Relaxed structures: HfC on BeTe(110)

The contact is strained to fit the semiconductor's face, in one or more orientations, and the learned potential PET-MAD chose the terminations. DFT then relaxed each cell, with the semiconductor's middle held.

A periodic cell with two interfaces (Be25C22Hf25Te26), relaxed in r2SCAN:
98
Lattice="0 5.6602 0 -8.0047 0 0 2.4358 -0.5591 40.7652" pbc="T T T"
Be -6.003 2.83 0
Be -2.001 2.83 0
Te -4.002 4.245 0
Te 0 4.245 0
Be -4.002 0 2.001
Be 0 0 2.001
Te -6.003 1.415 2.001
Te -2.001 1.415 2.001
Be -6.003 2.83 4.002
Be -2.001 2.83 4.002
Te -4.002 4.245 4.002
Te 0 4.245 4.002
Be -4.002 0 6.003
Be 0 0 6.003
Te -6.004 1.415 6.003
Te -2.001 1.415 6.003
Be -1.994 2.802 8.03
Te -4.002 4.221 8.007
Te 0.017 4.202 7.987
Be -5.994 2.79 8.061
Be 0.02 0.309 9.551
Be -3.983 0.352 9.563
Te -1.961 1.475 10.073
Te -6.003 1.476 10.173
Te -3.557 2.922 13.145
Te -0.17 4.933 13.132
Hf -6.66 2.705 14.098
Be -1.55 0.831 14.728
Be -4.209 4.62 14.745
C -0.239 1.875 15.472
C -2.916 -0.03 15.564
Hf -1.598 3.742 15.649
C -5.597 3.773 15.612
Hf -6.879 -0.023 15.736
Hf -4.226 1.788 15.744
C -2.902 2.786 17.196
C -0.253 4.684 17.181
C -5.577 0.899 17.276
Hf -1.576 0.902 17.322
Hf -6.914 2.797 17.304
Hf -4.238 4.672 17.343
C -2.905 -0.035 18.913
Hf 1.092 -0.032 18.947
Hf -4.25 1.848 18.949
C -0.244 1.856 18.895
C -5.587 3.737 18.909
Hf -1.579 3.742 18.933
C -2.912 2.798 20.546
C -0.244 4.682 20.542
C -5.584 0.91 20.551
Hf -1.578 0.911 20.562
Hf 1.085 2.798 20.556
Hf -4.243 4.681 20.562
C -2.914 -0.034 22.21
Hf 1.082 -0.034 22.181
Hf -4.246 1.854 22.17
C -0.236 1.853 22.207
C -5.582 3.73 22.218
Hf -1.572 3.736 22.169
Hf -1.571 0.906 23.819
Hf 1.079 2.814 23.795
Hf -4.23 4.676 23.787
C -5.589 0.904 23.87
C -2.895 2.815 23.851
C -0.263 4.674 23.85
Hf -1.579 3.742 25.343
Hf 1.148 0.003 25.406
Hf -4.255 1.829 25.384
C -2.869 -0.032 25.525
C -0.29 1.834 25.614
C -5.585 3.736 25.601
Hf -4.283 4.777 27.024
C -5.587 0.888 27.065
Hf -1.724 1.001 27.088
Hf 1.161 2.636 27.063
Be -4.432 1.642 28.155
Te -1.427 3.969 28.392
Te -5.443 3.59 29.278
Te -3.507 0.837 30.663
Te 0.436 0.888 30.675
Be -1.491 5.141 30.836
Be -5.567 5.23 31.03
Be 0.435 2.232 32.724
Be -3.543 2.271 32.724
Te -1.549 3.664 32.747
Te -5.563 3.662 32.859
Te -3.568 0.856 34.762
Te 0.435 0.856 34.762
Be -5.569 5.101 34.762
Be -1.567 5.101 34.762
Be -3.568 2.271 36.763
Be 0.435 2.271 36.763
Te -5.569 3.686 36.763
Te -1.567 3.686 36.763
Te -3.568 0.856 38.764
Te 0.435 0.856 38.764
Be -5.569 5.101 38.764
Be -1.567 5.101 38.764

A periodic cell with two interfaces (Be56C50Hf60Te62), relaxed in r2SCAN:
228
Lattice="0 5.6602 0 -16.0094 0 0 -3.0204 -2.5918 46.4084" pbc="T T T"
Be -14.008 2.83 0
Be -10.006 2.83 0
Be -6.003 2.83 0
Be -2.001 2.83 0
Te -12.007 4.245 0
Te -8.005 4.245 0
Te -4.002 4.245 0
Te 0 4.245 0
Be -16.009 0 2.001
Be -12.007 0 2.001
Be -8.005 0 2.001
Be -4.002 0 2.001
Te -14.008 1.415 2.001
Te -10.006 1.415 2.001
Te -6.003 1.415 2.001
Te -2.001 1.415 2.001
Be -14.008 2.83 4.002
Be -10.006 2.83 4.002
Be -6.004 2.83 4.002
Be -2.001 2.83 4.002
Te -16.009 4.245 4.002
Te -12.007 4.245 4.002
Te -8.005 4.245 4.002
Te -4.002 4.245 4.002
Be -16.009 0 6.004
Be -12.007 0 6.004
Be -8.005 0 6.004
Be -4.002 0 6.004
Te -14.008 1.415 6.004
Te -10.006 1.415 6.004
Te -6.003 1.415 6.004
Te -2.001 1.415 6.004
Te -11.995 4.226 7.946
Be -14.006 2.835 8.001
Be -9.972 2.805 8.018
Be -5.998 2.823 8.013
Be -2.014 2.867 7.98
Te -7.978 4.228 8
Te -16.017 4.257 8.011
Te -4.007 4.273 8.027
Be -11.962 -0.03 9.931
Be -16.049 0.068 9.967
Be -4.009 0.077 10.013
Te -9.925 1.312 9.981
Te -14.026 1.385 10.003
Te -6.005 1.432 10.047
Te -2.016 1.491 10.006
Be -7.955 -0.11 10.056
Te -11.884 4.019 11.685
Be -14.037 2.963 11.829
Be -9.852 2.786 11.895
Be -2.014 3.018 11.893
Be -6.018 2.953 11.96
Te -16.049 4.423 12.025
Te -7.981 4.288 12.141
Te -4.005 4.375 12.061
Te -2.157 1.789 14.12
Be -3.876 -0.263 14.306
Be -16.333 -0.155 14.289
Te -9.876 1.619 14.302
Te -5.798 1.729 14.255
Te -14.723 2.015 14.292
Te -12.919 -0.758 14.482
Hf -3.7 3.13 16.41
Hf -2.068 0.204 16.507
Hf -8.48 0.262 16.53
Hf -16.51 3.111 16.453
Hf -14.853 0.248 16.572
Hf -5.303 0.218 16.583
Hf -11.625 0.271 16.638
Hf -13.276 3.112 16.616
Hf -10.107 3.123 16.64
Hf -6.868 3.121 16.571
C -3.687 1.213 17.638
C -16.484 1.232 17.66
C -13.261 1.198 17.749
C -6.895 1.244 17.702
C -14.882 4.016 17.707
C -5.284 4.009 17.721
C -2.092 4.024 17.68
C -8.481 4.062 17.704
C -10.026 1.262 17.775
C -11.692 4.069 17.8
Hf -3.661 -0.685 19.142
Hf -2.076 2.159 19.116
Hf -16.497 -0.683 19.158
Hf -13.289 -0.668 19.22
Hf -10.074 -0.661 19.219
Hf -6.864 -0.672 19.195
Hf -14.897 2.158 19.177
Hf -11.677 2.17 19.228
Hf -8.471 2.165 19.19
Hf -5.257 2.167 19.153
C -5.269 0.282 20.438
C -2.068 0.281 20.437
C -16.484 3.108 20.443
C -3.664 3.109 20.431
C -14.894 0.28 20.465
C -11.682 0.284 20.484
C -8.468 0.286 20.462
C -13.288 3.11 20.481
C -10.076 3.122 20.492
C -6.864 3.12 20.458
Hf -16.485 1.227 21.823
Hf -6.863 1.237 21.822
Hf -3.658 1.232 21.801
Hf -14.889 4.057 21.846
Hf -8.474 4.061 21.837
Hf -5.259 4.063 21.815
Hf -2.066 4.059 21.811
Hf -13.292 1.229 21.858
Hf -10.082 1.234 21.854
Hf -11.685 4.059 21.861
C -6.867 -0.645 23.145
C -3.658 -0.645 23.145
C -5.262 2.186 23.139
C -13.29 -0.651 23.187
C -16.477 -0.649 23.172
C -10.084 -0.648 23.172
C -14.884 2.18 23.183
C -11.687 2.178 23.183
C -8.477 2.182 23.153
C -2.062 2.184 23.154
Hf -14.877 0.299 24.53
Hf -11.69 0.297 24.521
Hf -8.481 0.303 24.48
Hf -5.263 0.306 24.463
Hf -2.056 0.304 24.49
Hf -16.473 3.136 24.508
Hf -13.286 3.128 24.529
Hf -10.088 3.132 24.502
Hf -6.871 3.136 24.466
Hf -3.656 3.138 24.472
C -6.871 1.246 25.815
C -3.652 1.256 25.85
C -8.48 4.081 25.834
C -5.26 4.09 25.825
C -13.286 1.247 25.91
C -10.09 1.247 25.865
C -16.473 1.253 25.907
C -14.878 4.08 25.916
C -11.696 4.078 25.893
C -2.054 4.086 25.87
Hf -6.884 -0.629 27.085
Hf -3.663 -0.621 27.114
Hf -8.48 2.197 27.104
Hf -5.274 2.209 27.085
Hf -2.056 2.214 27.148
Hf -16.473 -0.629 27.195
Hf -13.264 -0.637 27.216
Hf -10.078 -0.636 27.153
Hf -14.871 2.208 27.203
Hf -11.682 2.197 27.177
C -5.256 0.348 28.548
C -6.878 3.1 28.469
C -8.477 0.297 28.562
C -10.059 3.154 28.57
C -3.692 3.171 28.573
C -14.878 0.343 28.727
C -11.669 0.328 28.67
C -2.073 0.312 28.667
C -13.262 3.13 28.693
C -16.483 3.154 28.665
Hf -5.311 -1.555 29.644
Hf -8.433 -1.592 29.701
Hf -6.882 1.278 29.684
Hf -3.693 1.291 29.731
Hf -14.876 -1.575 29.848
Hf -11.59 -1.596 29.831
Hf -2.125 -1.567 29.787
Hf -10.075 1.288 29.758
Hf -16.472 1.304 29.869
Hf -13.264 1.274 29.877
Te -4.101 -0.434 31.917
Te -6.734 3.031 31.854
Te -9.468 -0.359 32.006
Be -11.154 2.626 32.039
Te -16.673 -0.876 32.141
Be -14.963 2.796 32.149
Te -13.07 -1.039 32.233
Te -15.015 1.746 34.345
Be -13.034 0.347 34.409
Te -11.055 1.77 34.364
Te -2.972 1.814 34.382
Be -9.09 0.285 34.505
Be -17.047 0.392 34.464
Be -4.866 0.403 34.743
Te -7.011 1.412 34.668
Te -4.967 -1.27 36.439
Te -9.063 -1.235 36.388
Te -17.007 -1.133 36.377
Te -13.035 -1.112 36.375
Be -7.022 3.014 36.443
Be -2.947 3.032 36.443
Be -15.02 3.138 36.387
Be -11.076 3.104 36.425
Be -17.009 0.249 38.408
Be -9.026 0.227 38.39
Be -5.009 0.222 38.405
Be -13.036 0.265 38.415
Te -2.998 1.636 38.434
Te -15.021 1.687 38.381
Te -11.034 1.654 38.393
Te -7.022 1.637 38.452
Te -17.029 -1.177 40.405
Te -13.026 -1.177 40.405
Te -9.024 -1.177 40.405
Te -5.022 -1.177 40.405
Be -15.027 3.068 40.405
Be -11.025 3.068 40.405
Be -7.023 3.068 40.405
Be -3.02 3.068 40.405
Be -17.029 0.238 42.406
Be -13.026 0.238 42.406
Be -9.024 0.238 42.406
Be -5.022 0.238 42.406
Te -15.027 1.653 42.406
Te -11.025 1.653 42.406
Te -7.023 1.653 42.406
Te -3.02 1.653 42.406
Te -17.029 -1.177 44.407
Te -13.026 -1.177 44.407
Te -9.024 -1.177 44.407
Te -5.022 -1.177 44.407
Be -15.027 3.068 44.407
Be -11.025 3.068 44.407
Be -7.023 3.068 44.407
Be -3.02 3.068 44.407
